Relaxed structures from a DFT study of one Al atom on free-standing monolayer 1T-PtS2 with two S vacancies, one in each face and as close as they can be

They can include metastable forms and reference structures, such as a clean host or a free molecule. Learned potentials proposed many of the starting structures, and made any amorphous part.

A slab (AlPt16S30, net moment 1 μB), relaxed in r2SCAN+rVV10:
47
Lattice="14.0943 0 0 -7.0471 12.206 0 0 0 16" pbc="T T F"
S 0.803 2.348 6.55
S 6.317 5.669 6.509
S -2.619 8.633 6.518
S 0.882 8.629 6.524
S 4.448 8.657 6.525
S -4.416 11.686 6.484
S -0.873 11.708 6.549
S 7.942 2.544 6.609
S 4.383 2.563 6.64
S 2.612 5.477 6.615
S -0.839 5.556 6.642
S 9.752 5.554 6.584
S 7.937 8.76 6.563
S 2.677 11.704 6.551
S 11.548 2.498 6.704
Pt 13.185 0.946 7.475
Pt -2.656 10.672 7.75
Pt 2.584 1.378 7.792
Pt 6.151 1.521 7.835
Pt 9.714 1.511 7.849
Pt 4.444 4.591 7.791
Pt 7.957 4.588 7.834
Pt -0.871 7.631 7.804
Pt 2.662 7.607 7.761
Pt -4.402 7.662 7.769
Pt 6.217 7.685 7.795
Pt 0.9 10.673 7.777
Pt 4.411 10.657 7.829
Pt -6.198 10.852 7.759
Pt -2.61 4.563 7.92
Pt 0.852 4.564 7.937
S 11.518 0.431 9.006
S 4.362 0.459 9.035
S 7.934 0.485 9.049
Al 0.33 2.191 9.006
S 4.448 6.623 9.004
S 7.959 6.653 9.05
S 2.627 9.61 9.004
S -4.395 9.685 9.012
S -0.878 9.661 9.03
S 6.215 9.771 9.01
S 9.688 3.541 9.12
S 6.173 3.585 9.063
S 0.922 6.647 9.06
S -2.673 6.673 9.055
S 2.295 3.19 9.42
S -0.916 3.976 9.516

A slab (AlPt16S30, net moment 1 μB), relaxed in r2SCAN+rVV10:
47
Lattice="14.0943 0 0 -7.0471 12.206 0 0 0 16" pbc="T T F"
S 11.374 2.543 6.482
S -0.881 5.59 6.5
S 2.655 5.598 6.543
S 9.678 5.585 6.54
S 7.888 8.559 6.465
S -2.654 8.658 6.502
S 0.902 8.663 6.506
S 0.826 2.496 6.574
S 4.39 2.532 6.604
S 7.923 2.528 6.581
S 6.155 5.587 6.572
S 4.454 8.712 6.573
S -4.498 11.684 6.589
S -0.88 11.71 6.55
S 2.728 11.709 6.577
Pt -0.88 7.636 7.737
Pt 2.592 1.514 7.762
Pt 6.149 1.522 7.824
Pt 9.717 1.523 7.826
Pt 0.868 4.579 7.764
Pt 4.394 4.567 7.817
Pt 7.928 4.575 7.808
Pt 11.457 4.554 7.755
Pt 6.174 7.644 7.817
Pt 9.669 7.643 7.752
Pt 2.663 7.655 7.771
Pt -2.662 10.677 7.769
Pt 0.91 10.69 7.773
Pt 4.47 10.714 7.886
Pt -0.769 1.475 7.958
Pt -6.179 10.78 7.963
S -0.883 3.61 9.034
S 9.708 3.569 9.043
S -2.632 6.619 8.998
S 0.875 6.631 9
S 4.395 6.618 9.05
S 7.942 6.619 9.037
S -4.376 9.633 9.031
S -0.875 9.657 9
S 2.635 9.661 9.023
S 4.348 0.484 9.054
S 7.931 0.5 9.056
S 11.499 0.521 9.085
S 2.591 3.544 9.051
S 6.163 3.561 9.076
S 6.19 9.674 9.087
Al 0.674 0.372 9.535

A slab (AlPt16S30, net moment 1 μB), relaxed in r2SCAN+rVV10:
47
Lattice="14.0943 0 0 -7.0471 12.206 0 0 0 16" pbc="T T F"
S 7.93 2.549 6.735
S 4.536 2.621 6.667
S 11.322 2.579 6.667
S 6.17 5.597 6.735
S 9.698 5.601 6.749
S 7.892 8.519 6.667
S 0.896 8.657 6.741
S -0.87 5.585 6.758
S 2.637 5.598 6.77
S -2.647 8.663 6.758
S 4.445 8.712 6.791
S -0.882 11.694 6.77
S 2.718 11.703 6.791
S 0.829 2.466 6.904
S -4.499 11.694 6.903
Pt 6.175 1.536 7.995
Pt 9.672 1.528 8.02
Pt 0.878 4.579 8.04
Pt 4.416 4.583 7.995
Pt 7.932 4.582 7.985
Pt 11.45 4.569 7.993
Pt -0.874 7.635 7.989
Pt 6.158 7.615 8.02
Pt 9.68 7.635 7.993
Pt 2.661 7.655 8
Pt -2.645 10.68 8.04
Pt 0.91 10.686 8
Pt 2.689 1.554 8.104
Pt 4.465 10.717 8.109
Pt 13.09 1.574 8.189
Pt 7.906 10.553 8.189
Al 0.816 0.474 9.08
S 6.178 3.569 9.241
S 9.681 3.57 9.247
S 0.886 6.636 9.246
S 7.931 6.603 9.247
S -0.859 9.658 9.246
S 4.444 0.517 9.293
S 7.918 0.503 9.266
S 11.389 0.524 9.333
S -0.901 3.646 9.313
S 2.667 3.594 9.293
S -2.629 6.622 9.251
S 4.393 6.609 9.266
S -4.342 9.606 9.313
S 6.147 9.604 9.334
S 2.631 9.658 9.258

A slab (AlPt16S30, net moment 1 μB), relaxed in r2SCAN+rVV10:
47
Lattice="14.0943 0 0 -7.0471 12.206 0 0 0 16" pbc="T T F"
S 0.995 2.628 6.586
S 11.441 2.418 6.666
S 4.485 2.599 6.725
S -0.85 5.582 6.735
S 2.675 5.614 6.715
S -2.651 8.672 6.714
S 0.869 8.663 6.731
S -4.472 11.765 6.732
S 7.942 2.544 6.781
S 9.758 5.56 6.766
S 6.217 5.651 6.761
S 4.431 8.718 6.772
S 7.906 8.78 6.795
S -0.894 11.729 6.759
S 2.639 11.685 6.779
Pt 12.922 0.437 7.139
Pt 2.615 1.542 7.982
Pt 6.162 1.544 8.026
Pt 9.701 1.517 8.016
Pt -2.571 4.501 7.991
Pt 0.935 4.627 7.975
Pt 4.438 4.608 7.99
Pt 7.964 4.596 8.009
Pt -0.892 7.638 7.969
Pt 2.653 7.647 7.966
Pt -4.409 7.658 7.96
Pt 6.194 7.709 8.02
Pt -2.69 10.714 7.959
Pt 0.859 10.683 8.005
Pt -6.246 10.862 7.956
Pt 4.359 10.69 8.098
Al 0.121 1.771 8.51
S 4.333 0.526 9.234
S 11.484 0.514 9.225
S 9.736 3.547 9.24
S 2.683 3.589 9.239
S -2.651 6.592 9.188
S 0.893 6.645 9.218
S 7.956 6.649 9.243
S 4.426 6.653 9.227
S -4.421 9.701 9.213
S -0.928 9.667 9.224
S 7.919 0.505 9.276
S 6.19 3.596 9.254
S 2.578 9.623 9.264
S 6.188 9.786 9.252
S -0.755 3.656 9.414

A slab (AlPt16S30, net moment 1 μB), relaxed in r2SCAN+rVV10:
47
Lattice="14.0943 0 0 -7.0471 12.206 0 0 0 16" pbc="T T F"
S -4.366 11.689 6.529
S 0.819 2.309 6.562
S 4.425 2.583 6.583
S 2.589 5.535 6.566
S -0.923 5.559 6.627
S 9.694 5.582 6.64
S 6.149 5.659 6.62
S -2.622 8.643 6.572
S 0.886 8.676 6.567
S 7.934 8.731 6.63
S 4.461 8.827 6.625
S -0.856 11.726 6.591
S 11.383 2.533 6.685
S 7.939 2.581 6.65
S 2.675 11.779 6.683
Pt 13.474 0.404 6.933
Pt 2.638 1.47 7.75
Pt 0.834 4.509 7.843
Pt 4.373 4.585 7.84
Pt -0.866 7.632 7.828
Pt -4.405 7.658 7.827
Pt 2.664 7.653 7.771
Pt -2.623 10.683 7.807
Pt -6.08 10.787 7.819
Pt 6.143 1.549 7.853
Pt 7.894 4.628 7.883
Pt 11.421 4.615 7.944
Pt 6.182 7.74 7.864
Pt 0.901 10.7 7.851
Pt 4.476 10.834 7.911
Pt 9.617 1.559 7.98
Al 12.626 1.843 8.505
S 0.928 6.598 9.016
S 4.367 0.505 9.055
S 7.856 0.513 9.139
S 2.6 3.481 9.051
S 6.127 3.595 9.109
S -2.654 6.676 9.1
S 4.398 6.658 9.051
S 7.918 6.679 9.106
S 2.602 9.615 9.103
S -4.36 9.681 9.067
S -0.864 9.655 9.08
S 6.246 9.844 9.076
S 9.618 3.633 9.201
S -0.875 3.791 9.388
S 11.181 0.443 9.471

A slab (AlPt16S30, net moment 1 μB), relaxed in r2SCAN+rVV10:
47
Lattice="14.0943 0 0 -7.0471 12.206 0 0 0 16" pbc="T T F"
S 7.893 2.547 6.746
S 0.84 2.589 6.668
S 4.394 2.568 6.723
S 11.392 2.599 6.656
S -0.92 5.635 6.729
S 2.601 5.604 6.73
S 6.124 5.593 6.734
S 9.652 5.615 6.733
S 7.869 8.628 6.697
S -2.684 8.667 6.705
S 0.848 8.667 6.706
S 4.394 8.68 6.73
S -4.523 11.732 6.723
S -0.918 11.718 6.735
S 2.673 11.718 6.715
Pt 2.567 1.545 7.946
Pt 6.131 1.534 7.995
Pt 9.698 1.546 7.964
Al -0.951 1.827 8.018
Pt 0.835 4.61 7.976
Pt 4.356 4.58 7.988
Pt 7.892 4.586 7.979
Pt 11.419 4.614 7.98
Pt 6.13 7.637 7.982
Pt -0.918 7.666 7.968
Pt 2.611 7.652 7.963
Pt 9.651 7.651 7.969
Pt -2.711 10.707 7.95
Pt 0.873 10.705 7.955
Pt 4.419 10.685 7.974
Pt 7.865 10.663 7.966
S 4.314 0.529 9.203
S 7.934 0.524 9.216
S 11.521 0.512 9.168
S 2.575 3.556 9.216
S 6.129 3.571 9.233
S 9.667 3.573 9.219
S -2.682 6.649 9.218
S 0.847 6.646 9.215
S 4.36 6.627 9.225
S 7.895 6.625 9.226
S -4.471 9.7 9.163
S -0.92 9.708 9.201
S 2.597 9.678 9.201
S 6.141 9.694 9.21
Pt 0.637 0.575 9.328
S -0.906 3.71 9.344

A slab (AlPt16S30, net moment 1 μB), relaxed in r2SCAN+rVV10:
47
Lattice="14.0943 0 0 -7.0471 12.206 0 0 0 16" pbc="T T F"
S 11.241 2.697 6.438
S 7.74 2.618 6.501
S 6.069 5.576 6.516
S 9.609 5.661 6.54
S 7.865 8.621 6.534
S 4.467 2.547 6.573
S -0.934 5.626 6.618
S 2.527 5.553 6.637
S -2.675 8.681 6.576
S 0.863 8.681 6.621
S 4.355 8.724 6.646
S -4.512 11.704 6.599
S -0.861 11.71 6.641
S 0.765 2.434 6.753
S 2.806 11.739 6.778
Pt 2.627 1.551 7.772
Pt 4.342 4.564 7.828
Pt 7.841 4.608 7.777
Pt 11.341 4.695 7.831
Pt 6.123 7.607 7.802
Pt 9.632 7.68 7.816
Pt 7.842 10.642 7.824
Pt -2.689 10.708 7.828
Pt 6.155 1.531 7.884
Pt 9.616 1.609 7.851
Pt 0.778 4.546 7.908
Pt 2.599 7.63 7.865
Pt -0.918 7.673 7.851
Pt 0.921 10.705 7.894
Pt 4.536 10.625 8.055
Pt 0.123 0.897 8.406
Al 12.082 2.003 8.36
S 7.877 6.618 9.046
S -4.459 9.709 9.046
S 4.349 0.52 9.087
S 7.972 0.544 9.134
S 2.594 3.522 9.091
S 6.121 3.595 9.077
S 9.576 3.651 9.085
S 0.824 6.625 9.106
S 4.368 6.596 9.077
S -2.709 6.687 9.088
S 6.254 9.526 9.139
S 2.621 9.634 9.143
S -0.907 9.706 9.09
S -1.047 3.818 9.325
S 12.339 0.127 9.562

A slab (AlPt16S30, net moment 1 μB), relaxed in r2SCAN+rVV10:
47
Lattice="14.0943 0 0 -7.0471 12.206 0 0 0 16" pbc="T T F"
S 0.897 2.607 6.668
S 4.413 2.55 6.742
S 11.387 2.604 6.69
S 2.651 5.601 6.736
S 4.377 8.613 6.707
S 7.944 8.56 6.686
S -4.347 11.685 6.665
S -0.876 11.706 6.734
S 2.602 11.691 6.707
S 7.904 2.55 6.755
S -0.887 5.607 6.755
S 6.159 5.571 6.754
S 9.672 5.588 6.751
S -2.638 8.638 6.753
S 0.866 8.64 6.759
Al 6.227 11.737 6.919
Pt -0.861 1.656 7.814
Pt -6.048 10.633 7.809
Pt 2.579 1.492 7.891
Pt 4.358 10.652 7.896
Pt 6.133 1.522 8.001
Pt 9.69 1.528 7.961
Pt -2.636 4.574 8.008
Pt 0.886 4.595 7.982
Pt 4.383 4.554 8.002
Pt 7.918 4.573 8.013
Pt -4.406 7.639 8.008
Pt -0.888 7.628 8.016
Pt 2.628 7.626 8.006
Pt 6.166 7.628 7.96
Pt -2.629 10.681 7.979
Pt 0.869 10.673 8.004
S 11.544 0.513 9.097
S 6.216 9.74 9.097
S 4.325 0.506 9.209
S 7.926 0.514 9.23
S 2.599 3.497 9.21
S 9.692 3.545 9.243
S 4.406 6.61 9.231
S 7.914 6.623 9.244
S 6.148 3.551 9.26
S -0.848 3.691 9.335
S -2.654 6.608 9.252
S 0.874 6.614 9.266
S -4.279 9.631 9.333
S 2.507 9.59 9.332
S -0.887 9.662 9.265
